Relaxed point defects in GaIn15N16 (P-42m)

Each is one defect in a periodic cell, named by the atoms that it adds and removes. Nearby atoms may have rearranged, and its site needn't be the most stable one. Unless it was free, the lattice is the bulk crystal's, which may come from another functional.

One interstitial In atom (Ga2In31N32, charge +3), loosely relaxed in r2SCAN+rVV10:
65
Lattice="0 0 9.9037 9.9064 0 0 0 9.9064 0" pbc="T T T"
N 1.087 1.179 1.109
N 8.827 8.731 1.101
N 8.682 3.696 1.231
N 3.652 3.761 1.18
N 6.258 6.148 1.181
N 1.228 6.212 1.235
N 6.191 1.22 1.258
N 3.719 8.687 1.264
In 7.775 0 2.472
In 0.001 2.475 2.472
In 4.952 2.786 2.475
In 2.404 4.951 2.474
In 7.503 4.952 2.472
In 4.955 7.112 2.483
In 9.903 7.431 2.471
In 2.134 9.902 2.478
In 4.958 9.904 2.471
N 3.72 1.213 3.686
N 1.228 3.691 3.715
N 8.679 6.211 3.714
N 6.186 8.686 3.689
N 8.823 1.181 3.839
N 6.258 3.761 3.764
N 3.645 6.14 3.773
N 1.08 8.72 3.843
Ga 0.003 0.002 4.985
In 2.414 2.456 4.98
In 7.484 2.451 4.962
In 4.954 4.949 5.012
In -0.001 4.951 4.971
In 2.417 7.45 4.967
In 7.496 7.448 4.98
In 4.95 9.902 5.278
N 1.136 1.142 6.091
N 8.775 8.767 6.086
N 3.682 3.694 6.178
N 8.686 3.696 6.204
N 1.217 6.206 6.208
N 6.225 6.209 6.175
N 6.259 1.272 6.268
N 3.643 8.626 6.274
In 7.559 0 7.424
In 0 2.429 7.425
In 4.957 2.533 7.426
In 2.444 4.952 7.426
In 7.466 4.955 7.424
In 4.954 7.371 7.427
In 9.905 7.479 7.426
In 2.349 9.904 7.428
N 3.649 1.276 8.579
N 1.222 3.695 8.646
N 8.687 6.21 8.647
N 6.261 8.635 8.58
N 6.228 3.699 8.673
N 3.683 6.208 8.676
N 8.772 1.144 8.761
N 1.136 8.759 8.764
In 4.95 9.904 9.575
In 4.955 4.953 9.843
Ga 0.006 0.004 9.861
In 2.422 2.452 9.89
In 7.495 2.459 9.872
In 0.002 4.954 9.879
In 2.414 7.446 9.875
In 7.486 7.456 9.888

N in place of one Ga atom (GaIn30N33, charge +2), loosely relaxed in r2SCAN+rVV10:
64
Lattice="0 0 9.9037 9.9064 0 0 0 9.9064 0" pbc="T T T"
In 2.446 2.438 0.059
In 7.491 2.378 0.052
In 2.384 7.487 0.053
N 8.957 8.943 0.733
N 1.23 1.223 1.232
N 6.187 1.193 1.227
N 3.744 3.733 1.24
N 8.69 3.657 1.241
N 1.204 6.177 1.227
N 6.236 6.226 1.229
N 3.668 8.682 1.242
In 7.523 0.053 2.416
In 0.065 7.51 2.418
In 2.429 0.066 2.48
In 0.075 2.422 2.481
In 4.961 2.472 2.485
In 7.457 4.935 2.457
In 2.482 4.95 2.484
In 4.945 7.448 2.457
N 8.707 6.24 3.639
N 6.25 8.698 3.639
N 3.747 1.235 3.747
N 1.243 3.739 3.748
N 6.237 3.701 3.724
N 3.709 6.226 3.724
N 8.777 1.125 3.77
N 1.134 8.768 3.77
In 7.485 2.424 4.931
In 4.952 4.942 4.943
In 7.453 7.443 4.901
In 2.433 7.475 4.931
Ga 0.001 9.897 4.907
In 2.458 2.449 4.957
In 0.002 4.964 4.96
In 4.97 9.899 4.96
N 1.123 1.114 6.071
N 8.769 8.761 6.057
N 6.245 1.226 6.223
N 8.705 3.641 6.231
N 3.712 3.703 6.204
N 1.235 6.236 6.223
N 6.215 6.207 6.18
N 3.647 8.696 6.232
In 2.367 0.052 7.444
In 0.058 2.36 7.44
In 4.948 2.449 7.435
In 2.455 4.937 7.435
In 7.427 4.905 7.406
In 4.909 7.414 7.407
In 9.825 7.437 7.361
In 7.44 9.81 7.359
N 8.682 6.18 8.634
N 6.187 8.667 8.634
N 3.668 1.218 8.653
N 6.25 3.639 8.692
N 1.223 3.656 8.654
N 3.643 6.239 8.694
N 8.948 0.725 8.936
N 0.75 8.942 8.937
N 9.556 9.549 9.546
In 7.41 7.4 9.81
In 9.899 4.907 9.889
In 4.964 4.957 9.897
In 4.916 9.89 9.887

N in place of one Ga atom (GaIn30N33, charge +3, atomic moments summing to 0.7 μB), loosely relaxed in r2SCAN+rVV10:
64
Lattice="0 0 9.9037 9.9064 0 0 0 9.9064 0" pbc="T T T"
In 7.469 2.376 0.042
In 2.384 7.46 0.04
N 8.974 8.965 0.75
N 6.176 1.188 1.222
N 3.744 3.733 1.239
N 8.675 3.654 1.228
N 1.198 6.168 1.222
N 6.233 6.223 1.22
N 3.663 8.665 1.227
N 1.403 1.394 1.394
In 7.497 0.043 2.418
In 0.053 7.486 2.418
In 4.964 2.469 2.482
In 9.89 2.477 2.543
In 7.44 4.938 2.456
In 2.48 4.954 2.481
In 4.946 7.431 2.455
In 2.484 9.88 2.541
N 8.696 6.232 3.641
N 6.242 8.686 3.64
N 3.74 1.231 3.739
N 1.242 3.732 3.74
N 6.229 3.696 3.721
N 3.704 6.219 3.72
N 8.76 1.11 3.77
N 1.119 8.751 3.77
In 7.468 2.422 4.937
In 4.952 4.943 4.944
In 7.452 7.443 4.909
In 2.431 7.458 4.937
Ga 9.9 9.891 4.908
In 2.456 2.447 4.958
In 9.896 4.964 4.961
In 4.972 9.886 4.96
N 1.12 1.11 6.057
N 8.769 8.762 6.066
N 6.237 1.215 6.217
N 8.697 3.639 6.224
N 3.707 3.698 6.195
N 1.223 6.23 6.218
N 6.214 6.204 6.178
N 3.647 8.687 6.225
In 2.367 0.043 7.421
In 0.052 2.358 7.419
In 4.951 2.447 7.418
In 2.454 4.941 7.418
In 7.426 4.908 7.405
In 4.915 7.413 7.405
In 9.826 7.438 7.364
In 7.442 9.815 7.364
N 3.669 1.202 8.635
N 1.21 3.659 8.635
N 8.683 6.185 8.636
N 6.192 8.67 8.636
N 6.242 3.638 8.682
N 3.645 6.23 8.682
N 8.97 0.754 8.957
N 0.764 8.96 8.954
N 9.571 9.565 9.558
In 7.413 7.403 9.811
In 2.515 2.506 9.876
In 9.893 4.905 9.882
In 4.97 4.96 9.884
In 4.914 9.884 9.882

N in place of one In atom (Ga2In29N33, charge +2), loosely relaxed in r2SCAN+rVV10:
64
Lattice="0 0 9.9037 9.9064 0 0 0 9.9064 0" pbc="T T T"
In 4.943 4.909 0.01
In 7.475 7.447 0.092
N 5.298 9.557 0.356
N 5.908 0.738 0.968
N 4.201 8.957 0.971
N 1.152 1.122 1.138
N 8.776 8.773 1.145
N 8.604 3.624 1.209
N 3.679 3.66 1.217
N 6.201 6.181 1.23
N 1.283 6.275 1.212
In 2.455 0.065 2.446
In 4.866 2.367 2.412
In 2.462 4.945 2.449
In 9.898 2.405 2.451
In 7.429 4.902 2.484
In 5.026 7.416 2.498
In 0.02 7.476 2.486
In 7.507 9.822 2.503
N 3.696 1.194 3.731
N 6.15 3.619 3.658
N 1.202 3.703 3.668
N 8.654 6.204 3.69
N 3.682 6.253 3.671
N 6.207 8.676 3.724
N 8.715 1.144 3.766
N 1.168 8.784 3.77
Ga 9.883 0.022 4.932
In 2.418 2.458 4.949
In 4.936 4.968 4.936
In 7.426 2.426 4.957
In 9.89 4.944 4.952
In 2.431 7.473 4.963
In 7.468 7.452 4.992
In 4.944 9.887 4.993
N 1.086 1.162 6.06
N 8.73 8.791 6.135
N 6.187 1.212 6.236
N 3.683 3.73 6.152
N 8.627 3.708 6.192
N 1.202 6.218 6.198
N 3.675 8.685 6.231
N 6.157 6.272 6.253
In 2.4 0.071 7.426
In 9.88 2.436 7.416
In 7.397 4.946 7.444
In 2.445 4.952 7.425
In 0.002 7.503 7.437
In 7.455 0.058 7.479
In 4.872 2.434 7.451
In 4.867 7.498 7.516
N 3.648 1.229 8.625
N 1.17 3.732 8.653
N 6.179 3.659 8.677
N 3.7 6.183 8.703
N 8.612 6.264 8.653
N 8.775 1.113 8.772
N 1.154 8.773 8.76
N 5.891 8.956 9.175
In 7.392 2.347 9.836
In 2.437 2.414 9.833
In 2.521 7.539 9.84
In 9.873 4.975 9.9
Ga 0.023 9.896 9.902

N in place of one In atom (Ga2In29N33, charge -2), loosely relaxed in r2SCAN+rVV10:
64
Lattice="0 0 9.9037 9.9064 0 0 0 9.9064 0" pbc="T T T"
In 4.939 4.935 0.041
In 9.903 4.97 0.039
In 2.503 7.526 0.047
In 7.415 7.499 0.024
Ga 9.891 9.877 0.03
In 7.476 2.398 0.054
In 2.36 2.478 0.092
N 1.147 1.075 1.205
N 8.78 8.732 1.177
N 3.681 3.682 1.267
N 8.705 3.723 1.292
N 1.258 6.218 1.27
N 6.136 6.248 1.274
N 6.397 1.311 1.421
In 4.957 2.372 2.429
In 4.805 7.567 2.405
In 9.879 2.378 2.516
In 2.465 4.944 2.512
In 7.384 4.944 2.498
In 9.902 7.463 2.503
In 2.475 9.755 2.46
In 7.496 9.872 2.507
N 3.676 1.168 3.692
N 1.221 3.672 3.731
N 6.163 3.682 3.743
N 3.695 6.187 3.745
N 8.658 6.188 3.723
N 6.171 8.641 3.708
N 1.124 8.728 3.845
N 8.786 1.108 3.872
In 7.441 2.421 4.941
In 2.44 2.394 4.962
In 4.931 4.923 4.973
In 9.879 4.924 4.976
In 2.422 7.418 4.964
In 7.425 7.433 4.986
Ga 0.013 9.875 4.977
In 4.94 9.874 4.976
N 1.148 1.11 6.128
N 8.781 8.739 6.086
N 6.198 1.213 6.222
N 3.689 3.639 6.232
N 8.656 3.668 6.23
N 1.206 6.177 6.236
N 6.171 6.165 6.203
N 3.68 8.628 6.199
In 0.002 2.396 7.445
In 2.394 9.814 7.433
In 7.511 9.89 7.444
In 4.966 2.418 7.492
In 2.463 4.933 7.463
In 7.414 4.941 7.462
In 4.951 7.464 7.499
In 9.856 7.452 7.461
N 6.359 8.574 8.521
N 3.559 1.229 8.693
N 1.2 3.697 8.679
N 6.202 3.67 8.72
N 3.683 6.189 8.717
N 8.661 6.172 8.701
N 8.794 1.133 8.779
N 1.112 8.722 8.793
N 4.13 0.496 9.827
N 4.274 9.187 9.757

N in place of one In atom (Ga2In29N33, charge +3, atomic moments summing to 0.7 μB), loosely relaxed in r2SCAN+rVV10:
64
Lattice="0 0 9.9037 9.9064 0 0 0 9.9064 0" pbc="T T T"
In 2.379 2.467 0.023
In 4.949 4.907 0.016
In 9.872 4.973 0.009
Ga 0.023 9.891 0.005
In 7.476 7.447 0.093
N 5.289 9.565 0.348
N 4.182 8.977 0.943
N 5.893 0.751 0.956
N 8.773 8.772 1.146
N 1.153 1.105 1.155
N 8.61 3.622 1.217
N 3.695 3.654 1.234
N 6.198 6.186 1.229
N 1.283 6.266 1.22
In 4.88 2.367 2.44
In 2.457 0.052 2.467
In 9.891 2.401 2.467
In 2.465 4.948 2.463
In 7.43 4.905 2.484
In 5.025 7.417 2.495
In 0.017 7.473 2.488
In 7.508 9.821 2.504
N 3.699 1.188 3.741
N 6.161 3.62 3.67
N 1.205 3.701 3.67
N 3.692 6.249 3.676
N 8.654 6.204 3.69
N 6.203 8.679 3.719
N 8.72 1.132 3.773
N 1.171 8.773 3.78
Ga 9.881 0.006 4.93
In 2.416 2.456 4.942
In 4.949 4.973 4.935
In 7.446 2.424 4.954
In 9.889 4.944 4.951
In 2.436 7.457 4.964
In 7.468 7.451 4.987
In 4.949 9.881 4.994
N 1.082 1.163 6.061
N 8.734 8.781 6.137
N 6.206 1.196 6.234
N 3.68 3.728 6.151
N 8.634 3.706 6.198
N 1.206 6.212 6.202
N 3.688 8.674 6.241
N 6.167 6.266 6.254
In 9.875 2.434 7.419
In 4.962 2.502 7.38
In 2.447 4.955 7.427
In 7.412 4.95 7.446
In 9.901 7.485 7.44
In 2.334 9.894 7.366
In 7.476 0.05 7.483
In 4.88 7.476 7.521
N 3.479 1.421 8.443
N 1.18 3.721 8.655
N 6.197 3.66 8.691
N 3.705 6.173 8.708
N 8.618 6.255 8.665
N 8.786 1.11 8.778
N 1.154 8.761 8.772
N 5.881 8.97 9.156
In 7.41 2.344 9.846
In 2.515 7.514 9.845

Ga in place of one N atom (Ga3In30N31, charge +2), loosely relaxed in r2SCAN+rVV10:
64
Lattice="0 0 9.9037 9.9064 0 0 0 9.9064 0" pbc="T T T"
In 4.938 4.955 0.087
N 6.247 1.22 1.207
N 8.642 3.728 1.219
N 1.223 6.245 1.205
N 6.254 6.253 1.217
N 3.728 8.64 1.219
N 8.785 8.781 1.152
N 1.17 1.169 1.26
Ga 2.483 2.473 2.353
In 5.167 2.523 2.435
In 2.566 5.165 2.396
In 9.657 2.411 2.486
In 7.45 5.016 2.463
In 5.022 7.455 2.466
In 9.874 7.476 2.475
In 2.406 9.65 2.487
In 7.486 9.872 2.477
N 3.604 1.325 3.59
N 1.344 3.608 3.576
N 6.254 3.747 3.74
N 8.704 6.202 3.718
N 3.75 6.26 3.74
N 6.208 8.707 3.721
N 8.721 1.111 3.844
N 1.106 8.715 3.845
In 4.95 0.023 4.945
In 0.03 4.946 4.932
In 7.457 2.444 4.99
In 4.973 4.977 4.974
In 2.443 7.453 4.989
In 7.481 7.477 4.965
Ga 9.895 9.895 4.959
In 2.444 2.445 5.159
N 1.117 1.118 6.118
N 8.776 8.776 6.101
N 6.194 1.234 6.2
N 3.729 3.73 6.213
N 8.7 3.713 6.179
N 1.23 6.19 6.196
N 6.227 6.224 6.175
N 3.711 8.695 6.181
In 9.859 2.409 7.41
In 4.997 2.497 7.439
In 2.494 4.998 7.438
In 7.448 4.982 7.429
In 4.984 7.447 7.427
In 9.904 7.491 7.415
In 2.41 9.859 7.408
In 7.493 9.903 7.417
N 3.726 1.206 8.608
N 1.209 3.721 8.61
N 8.702 6.22 8.645
N 6.223 8.7 8.645
N 6.2 3.743 8.687
N 3.736 6.21 8.677
N 8.781 1.138 8.767
N 1.135 8.784 8.764
In 2.364 2.359 9.675
In 7.468 2.462 9.842
In 2.458 7.471 9.839
In 9.895 4.963 9.892
In 7.486 7.484 9.875
In 4.964 9.892 9.892
Ga 9.89 9.891 9.9

Ga in place of one N atom (Ga3In30N31, charge +4), loosely relaxed in r2SCAN+rVV10:
64
Lattice="0 0 9.9037 9.9064 0 0 0 9.9064 0" pbc="T T T"
In 7.455 2.46 0.004
In 2.418 7.485 0.008
In 7.471 7.473 0
N 1.088 1.195 1.125
N 8.793 8.759 1.128
N 3.646 3.757 1.204
N 6.231 6.183 1.204
N 8.652 3.702 1.253
N 1.223 6.237 1.253
N 6.081 1.114 1.367
N 3.796 8.783 1.351
In 5.022 2.782 2.401
In 2.148 9.872 2.431
In 7.688 0.007 2.486
In 9.88 2.47 2.482
In 2.413 4.977 2.485
In 7.478 4.983 2.479
In 4.942 7.206 2.485
In 9.885 7.461 2.478
Ga 4.852 0.089 2.577
N 6.099 8.78 3.607
N 1.203 3.718 3.711
N 8.653 6.246 3.721
N 8.788 1.181 3.836
N 6.233 3.754 3.767
N 3.648 6.18 3.767
N 1.094 8.76 3.845
Ga 9.887 0.02 4.98
In 7.478 2.464 4.969
In 4.942 4.975 4.998
In 9.872 4.989 4.995
In 2.413 7.467 4.972
In 7.459 7.487 4.975
In 2.305 2.561 5.082
In 5.01 9.856 5.261
N 1.11 1.151 6.115
N 8.753 8.788 6.089
N 3.683 3.72 6.196
N 8.664 3.714 6.217
N 1.208 6.231 6.217
N 6.204 6.234 6.176
N 6.239 1.284 6.262
N 3.643 8.662 6.262
In 2.355 0.014 7.449
In 7.536 0.009 7.446
In 4.941 2.525 7.449
In 7.443 4.973 7.442
In 4.949 7.404 7.446
In 9.886 7.495 7.442
In 9.87 2.458 7.464
In 2.422 4.99 7.459
N 3.654 1.272 8.616
N 6.238 8.664 8.613
N 1.212 3.716 8.667
N 6.202 3.705 8.697
N 3.675 6.245 8.701
N 8.67 6.224 8.663
N 8.742 1.157 8.796
N 1.13 8.778 8.784
In 4.941 0.005 9.669
Ga 9.89 0.008 9.885
In 2.418 2.463 9.894
In 4.946 4.983 9.864
In 9.89 4.971 9.899

Ga in place of one N atom (Ga3In30N31, charge -2), loosely relaxed in r2SCAN+rVV10:
64
Lattice="0 0 9.9037 9.9064 0 0 0 9.9064 0" pbc="T T T"
In 4.938 0.019 0.006
In 7.47 2.423 0.009
In 0.024 4.939 0.006
In 2.427 7.461 0.012
N 1.031 1.029 1.15
N 8.739 8.742 1.141
N 6.312 1.119 1.25
Ga 3.565 3.577 1.301
N 8.686 3.693 1.252
N 1.117 6.314 1.255
N 6.265 6.259 1.267
N 3.695 8.68 1.253
In 2.426 0.029 2.468
In 0.031 2.422 2.471
In 7.454 4.946 2.494
In 4.945 7.442 2.494
In 9.85 7.537 2.511
In 7.531 9.851 2.51
In 5.153 2.326 2.615
In 2.309 5.15 2.632
N 8.674 6.218 3.734
N 6.215 8.671 3.73
N 8.782 1.13 3.807
N 3.713 1.152 3.781
N 1.14 3.708 3.797
N 6.315 3.7 3.818
N 3.7 6.309 3.823
N 1.134 8.783 3.806
In 2.448 2.446 4.937
In 4.943 4.939 4.932
Ga -0.001 9.904 4.947
In 7.501 2.395 4.994
In 9.851 4.957 5.025
In 2.398 7.501 4.995
In 7.451 7.453 4.98
In 4.953 9.855 5.016
N 1.132 1.128 6.077
N 8.767 8.766 6.098
N 6.211 1.209 6.225
N 3.701 3.696 6.185
N 8.64 3.685 6.225
N 1.212 6.212 6.229
N 6.196 6.195 6.191
N 3.688 8.643 6.224
In 9.844 2.371 7.374
In 4.939 2.461 7.447
In 2.465 4.935 7.446
In 7.435 4.948 7.429
In 4.946 7.432 7.429
In 9.882 7.474 7.442
In 2.373 9.841 7.378
In 7.473 9.88 7.44
N 3.687 1.113 8.539
N 1.115 3.687 8.536
N 8.752 1.109 8.748
N 6.244 3.678 8.654
N 3.684 6.232 8.66
N 8.669 6.196 8.661
N 6.196 8.666 8.66
N 1.113 8.748 8.753
In 2.245 2.244 9.704
In 5.048 5.032 9.874
In 7.472 7.471 9.902
Ga 9.845 9.844 9.896

Ga in place of one N atom (Ga3In30N31, charge +3, atomic moments summing to 0.6 μB), loosely relaxed in r2SCAN+rVV10:
64
Lattice="0 0 9.9037 9.9064 0 0 0 9.9064 0" pbc="T T T"
N 8.796 8.792 1.149
N 6.246 1.211 1.208
N 8.639 3.725 1.222
N 1.213 6.242 1.207
N 6.251 6.249 1.22
N 3.726 8.638 1.222
N 1.21 1.209 1.276
Ga 2.493 2.489 2.366
In 9.652 2.408 2.492
In 5.181 2.47 2.476
In 7.45 5.005 2.467
In 2.49 5.178 2.46
In 5.009 7.451 2.467
In 9.871 7.484 2.477
In 2.406 9.648 2.492
In 7.49 9.868 2.477
N 3.588 1.326 3.594
N 1.334 3.591 3.588
N 6.247 3.74 3.74
N 3.743 6.249 3.739
N 8.7 6.201 3.711
N 6.205 8.7 3.712
N 8.718 1.106 3.844
N 1.103 8.715 3.846
In 4.958 0.013 4.946
In 0.017 4.955 4.941
In 7.461 2.439 4.99
In 4.97 4.971 4.973
In 2.439 7.458 4.989
In 7.48 7.478 4.964
Ga 9.894 9.894 4.961
In 2.438 2.438 5.172
N 1.112 1.113 6.124
N 8.774 8.774 6.102
N 6.196 1.229 6.197
N 3.727 3.727 6.213
N 8.7 3.708 6.176
N 1.228 6.195 6.195
N 6.223 6.22 6.171
N 3.708 8.698 6.177
In 9.859 2.408 7.412
In 4.995 2.487 7.43
In 2.486 4.995 7.429
In 7.463 4.987 7.413
In 4.989 7.46 7.411
In 9.903 7.497 7.42
In 2.408 9.86 7.41
In 7.498 9.903 7.421
N 3.729 1.2 8.605
N 1.202 3.726 8.606
N 8.7 6.221 8.647
N 6.222 8.698 8.647
N 6.218 3.727 8.667
N 3.724 6.22 8.663
N 8.786 1.14 8.772
N 1.142 8.785 8.77
In 2.371 2.368 9.651
In 7.471 2.453 9.85
In 2.453 7.471 9.85
In 5.013 5.018 9.888
In 9.89 4.959 9.892
In 7.498 7.496 9.872
In 4.96 9.888 9.892
Ga 9.904 9.902 9.897

Ga in place of one N atom (Ga3In30N31, charge -1, atomic moments summing to 0.7 μB), loosely relaxed in r2SCAN+rVV10:
64
Lattice="0 0 9.9037 9.9064 0 0 0 9.9064 0" pbc="T T T"
In 4.936 0.016 0.022
In 7.472 2.421 0.011
In 2.438 7.463 0.003
N 8.745 8.743 1.144
N 1.03 1.029 1.171
N 1.126 6.293 1.234
N 6.297 1.134 1.262
Ga 3.62 3.611 1.255
N 8.687 3.689 1.257
N 6.282 6.265 1.263
N 3.691 8.674 1.26
In 2.427 0.018 2.48
In 0.002 2.405 2.487
In 7.454 4.945 2.496
In 4.95 7.433 2.483
In 9.855 7.534 2.505
In 7.523 9.847 2.511
In 5.145 2.327 2.647
In 2.233 5.129 2.639
N 8.687 6.213 3.728
N 6.208 8.658 3.728
N 3.712 1.146 3.785
N 8.774 1.113 3.82
N 1.146 3.683 3.792
N 6.318 3.699 3.824
N 3.689 6.247 3.772
N 1.141 8.768 3.808
In 4.949 4.928 4.944
In 2.453 2.431 4.951
In 7.495 2.385 5.001
In 9.857 4.957 5.024
In 2.414 7.486 4.984
In 7.462 7.452 4.973
Ga 0.006 9.891 4.952
In 4.962 9.854 5.013
N 1.136 1.121 6.085
N 8.769 8.764 6.1
N 6.202 1.206 6.239
N 3.698 3.691 6.19
N 8.648 3.683 6.212
N 1.224 6.208 6.22
N 6.194 6.202 6.181
N 3.681 8.653 6.222
In 9.839 2.367 7.367
In 2.469 4.939 7.447
In 7.443 4.953 7.408
In 4.953 7.445 7.421
In 9.897 7.479 7.432
In 2.384 9.86 7.401
In 7.479 9.88 7.442
In 4.939 2.464 7.456
N 1.1 3.701 8.531
N 3.664 1.172 8.612
N 6.262 3.68 8.642
N 3.69 6.244 8.644
N 8.663 6.212 8.644
N 6.187 8.681 8.664
N 8.759 1.11 8.755
N 1.121 8.75 8.757
In 2.16 2.276 9.734
In 5.094 5.071 9.829
In 9.895 4.945 9.892
In 7.476 7.485 9.893
Ga 9.852 9.842 9.898

In in place of one N atom (Ga2In31N31, charge +2), loosely relaxed in r2SCAN+rVV10:
64
Lattice="0 0 9.9037 9.9064 0 0 0 9.9064 0" pbc="T T T"
In 4.924 4.931 0.092
N 8.765 8.765 1.114
N 1.135 1.13 1.18
N 6.298 1.16 1.182
N 8.659 3.707 1.237
N 6.221 6.22 1.236
N 1.161 6.297 1.18
N 3.71 8.655 1.237
In 2.754 2.749 2.139
In 9.749 2.401 2.484
In 7.474 5.015 2.463
In 5.017 7.473 2.464
In 9.844 7.533 2.477
In 2.405 9.745 2.484
In 7.534 9.841 2.479
In 5.405 2.335 2.613
In 2.346 5.406 2.605
N 3.682 1.301 3.636
N 1.306 3.682 3.631
N 8.704 6.227 3.713
N 6.229 8.701 3.715
N 8.746 1.119 3.829
N 6.309 3.767 3.787
N 3.769 6.309 3.789
N 1.12 8.745 3.829
In 7.506 2.432 5.019
In 4.968 4.966 4.982
In 9.903 4.981 4.968
In 2.432 7.504 5.018
In 7.467 7.464 4.978
In 4.982 9.899 4.972
Ga 9.889 9.887 4.96
In 2.441 2.44 5.108
N 1.12 1.119 6.097
N 8.768 8.767 6.1
N 6.216 1.232 6.204
N 3.718 3.717 6.204
N 8.682 3.738 6.195
N 1.23 6.215 6.203
N 6.214 6.212 6.186
N 3.738 8.679 6.196
In 9.827 2.399 7.364
In 4.996 2.489 7.424
In 2.488 4.996 7.423
In 9.881 7.48 7.427
In 2.4 9.826 7.364
In 7.481 9.881 7.426
In 7.417 4.972 7.451
In 4.974 7.416 7.451
N 3.733 1.161 8.556
N 1.163 3.731 8.556
N 8.775 1.131 8.739
N 6.183 3.716 8.708
N 3.714 6.185 8.704
N 8.682 6.206 8.652
N 6.207 8.681 8.652
N 1.131 8.775 8.738
In 2.215 2.213 9.478
In 7.489 2.453 9.842
In 2.453 7.49 9.841
In 9.884 4.948 9.888
In 7.455 7.454 9.878
In 4.949 9.882 9.889
Ga 9.87 9.87 9.867

In in place of one N atom (Ga2In31N31, charge +4), loosely relaxed in r2SCAN+rVV10:
64
Lattice="0 0 9.9037 9.9064 0 0 0 9.9064 0" pbc="T T T"
N 1.047 1.217 1.081
N 8.778 8.765 1.131
N 8.655 3.72 1.247
N 3.639 3.795 1.162
N 6.223 6.203 1.214
N 6.115 1.191 1.332
N 1.204 6.226 1.252
N 3.722 8.759 1.324
In 5.162 2.973 2.26
In 1.961 9.754 2.318
In 7.627 0.002 2.481
In 9.867 2.475 2.479
In 2.419 4.985 2.481
In 7.508 5.023 2.476
In 4.944 7.281 2.481
In 9.846 7.429 2.473
In 4.624 0.327 2.811
N 1.226 3.698 3.697
N 3.67 6.186 3.748
N 6.122 8.762 3.682
N 8.787 1.16 3.818
N 6.278 3.789 3.777
N 8.665 6.234 3.751
N 1.056 8.712 3.857
Ga 9.88 0.011 4.979
In 7.492 2.449 4.957
In 2.347 2.52 5.043
In 4.947 4.98 4.994
In 9.898 4.963 4.986
In 2.424 7.454 4.96
In 7.473 7.47 4.997
In 5.134 9.732 5.464
N 1.128 1.136 6.095
N 8.758 8.783 6.105
N 3.697 3.697 6.18
N 8.676 3.703 6.203
N 1.219 6.218 6.203
N 6.204 6.227 6.193
N 6.289 1.299 6.307
N 3.627 8.615 6.303
In 9.891 2.449 7.436
In 2.424 4.962 7.431
In 7.458 4.96 7.428
In 9.901 7.479 7.428
In 2.354 0.01 7.458
In 4.947 2.525 7.463
In 4.949 7.368 7.485
In 7.566 9.904 7.484
N 3.67 1.253 8.622
N 6.227 8.667 8.628
N 1.22 3.701 8.651
N 6.205 3.726 8.695
N 3.639 6.229 8.688
N 8.679 6.216 8.651
N 8.755 1.178 8.782
N 1.11 8.777 8.777
In 4.944 0.001 9.734
In 4.949 5.027 9.834
Ga 9.86 0.009 9.86
In 2.43 2.457 9.883
In 7.473 2.476 9.888
In 9.901 4.958 9.881
In 2.392 7.469 9.896
In 7.48 7.463 9.891

In in place of one N atom (Ga2In31N31, charge -2), relaxed in r2SCAN+rVV10:
64
Lattice="0 0 9.9037 9.9064 0 0 0 9.9064 0" pbc="T T T"
N 8.758 8.755 1.13
N 1.013 1.015 1.153
N 6.345 1.09 1.227
In 3.608 3.598 1.223
N 8.687 3.702 1.244
N 1.095 6.341 1.227
N 3.7 8.689 1.244
N 6.328 6.331 1.283
In 2.433 0.036 2.458
In 0.032 2.434 2.46
In 7.463 4.956 2.493
In 4.951 7.463 2.493
In 9.848 7.554 2.505
In 7.557 9.842 2.505
In 5.237 2.273 2.641
In 2.274 5.22 2.634
N 8.69 6.227 3.729
N 6.222 8.69 3.728
N 8.789 1.141 3.798
N 3.721 1.174 3.762
N 1.164 3.72 3.769
N 6.33 3.711 3.824
N 3.706 6.326 3.82
N 1.142 8.792 3.797
Ga 0.006 0.007 4.932
In 2.459 2.461 4.93
In 4.942 4.945 4.923
In 7.516 2.402 4.993
In 9.876 4.968 5.012
In 2.402 7.514 4.989
In 7.46 7.463 4.968
In 4.964 9.878 5.01
N 1.138 1.139 6.054
N 8.776 8.778 6.084
N 6.213 1.233 6.223
N 3.705 3.708 6.18
N 8.66 3.699 6.196
N 1.232 6.216 6.225
N 6.202 6.205 6.172
N 3.698 8.658 6.195
In 9.837 2.374 7.345
In 2.374 9.837 7.343
In 7.456 4.959 7.39
In 4.955 7.455 7.394
In 9.893 7.483 7.422
In 7.479 9.895 7.422
In 4.935 2.479 7.452
In 2.477 4.938 7.452
N 3.686 1.102 8.509
N 1.1 3.691 8.511
N 6.263 3.699 8.635
N 8.675 6.206 8.638
N 3.701 6.255 8.644
N 6.201 8.678 8.64
N 8.76 1.119 8.735
N 1.12 8.76 8.736
In 2.171 2.175 9.647
In 5.179 5.171 9.813
In 4.937 0.025 9.894
In 7.474 2.431 9.902
In 0.019 4.943 9.893
In 2.431 7.474 9.903
In 7.51 7.514 9.872
Ga 9.845 9.846 9.88
